Relaxed crystal structures

NiPt2Sn4 (R-3m), relaxed in r2SCAN:
{"group": "R-3m", "cell": {"a": 4.246, "c": 27.338}, "sites": [["Ni", "3a", 0, 0, 0], ["Pt", "6c", 0, 0, 0.0945], ["Sn", "6c", 0, 0, 0.2009], ["Sn", "6c", 0, 0, 0.3755]]}

CaHf2Sn4 (I4/mmm), relaxed in r2SCAN:
{"group": "I4/mmm", "cell": {"a": 7.46, "c": 6.103}, "sites": [["Ca", "2a", 0, 0, 0], ["Hf", "4d", 0, 0.5, 0.25], ["Sn", "8h", 0.2948, 0.2948, 0]]}

BaHf2Sn4 (I4/mmm), relaxed in r2SCAN:
{"group": "I4/mmm", "cell": {"a": 7.685, "c": 6.15}, "sites": [["Ba", "2a", 0, 0, 0], ["Hf", "4d", 0, 0.5, 0.25], ["Sn", "8h", 0.3008, 0.3008, 0]]}

Pd2CuSn4 (R-3m), relaxed in r2SCAN:
{"group": "R-3m", "cell": {"a": 4.301, "c": 27.224}, "sites": [["Cu", "3a", 0, 0, 0], ["Pd", "6c", 0, 0, 0.0953], ["Sn", "6c", 0, 0, 0.2003], ["Sn", "6c", 0, 0, 0.379]]}

RhPd2Sn4 (R-3m), relaxed in r2SCAN:
{"group": "R-3m", "cell": {"a": 4.205, "c": 28.601}, "sites": [["Rh", "3a", 0, 0, 0], ["Pd", "6c", 0, 0, 0.0965], ["Sn", "6c", 0, 0, 0.1988], ["Sn", "6c", 0, 0, 0.3764]]}

Ni2PdSn4 (R-3m), relaxed in r2SCAN:
{"group": "R-3m", "cell": {"a": 4.15, "c": 26.849}, "sites": [["Pd", "3a", 0, 0, 0], ["Ni", "6c", 0, 0, 0.0987], ["Sn", "6c", 0, 0, 0.2003], ["Sn", "6c", 0, 0, 0.3846]]}

Ni2PtSn4 (R-3m), relaxed in r2SCAN:
{"group": "R-3m", "cell": {"a": 4.157, "c": 26.814}, "sites": [["Pt", "3a", 0, 0, 0], ["Ni", "6c", 0, 0, 0.0984], ["Sn", "6c", 0, 0, 0.2], ["Sn", "6c", 0, 0, 0.3836]]}

Co2PdSn4 (R-3m), relaxed in PBEsol:
{"group": "R-3m", "cell": {"a": 4.059, "c": 27.211}, "sites": [["Pd", "3a", 0, 0, 0], ["Co", "6c", 0, 0, 0.0977], ["Sn", "6c", 0, 0, 0.1992], ["Sn", "6c", 0, 0, 0.3854]]}

MgRh2Sn4 (R-3m), relaxed in PBEsol:
{"group": "R-3m", "cell": {"a": 4.373, "c": 27.388}, "sites": [["Mg", "3a", 0, 0, 0], ["Rh", "6c", 0, 0, 0.0988], ["Sn", "6c", 0, 0, 0.1999], ["Sn", "6c", 0, 0, 0.396]]}

Ni2IrSn4 (R-3m), relaxed in r2SCAN:
{"group": "R-3m", "cell": {"a": 4.116, "c": 27.152}, "sites": [["Ir", "3a", 0, 0, 0], ["Ni", "6c", 0, 0, 0.0973], ["Sn", "6c", 0, 0, 0.2], ["Sn", "6c", 0, 0, 0.3807]]}

Ni2PdSn4 (C2/m), relaxed in r2SCAN:
{"group": "C2/m", "cell": {"a": 12.502, "b": 4.128, "c": 5.251, "beta": 104.61}, "sites": [["Ni", "4i", 0.2182, 0, 0.3374], ["Pd", "2a", 0, 0, 0], ["Sn", "4i", 0.1785, 0, 0.8142], ["Sn", "4i", 0.4214, 0, 0.6665]]}

Ti2CuSn4 (P4/mbm), relaxed in r2SCAN:
{"group": "P4/mbm", "cell": {"a": 9.902, "c": 2.98}, "sites": [["Cu", "2d", 0, 0.5, 0], ["Ti", "4h", 0.1867, 0.6867, 0.5], ["Sn", "8i", 0.0531, 0.2331, 0]]}
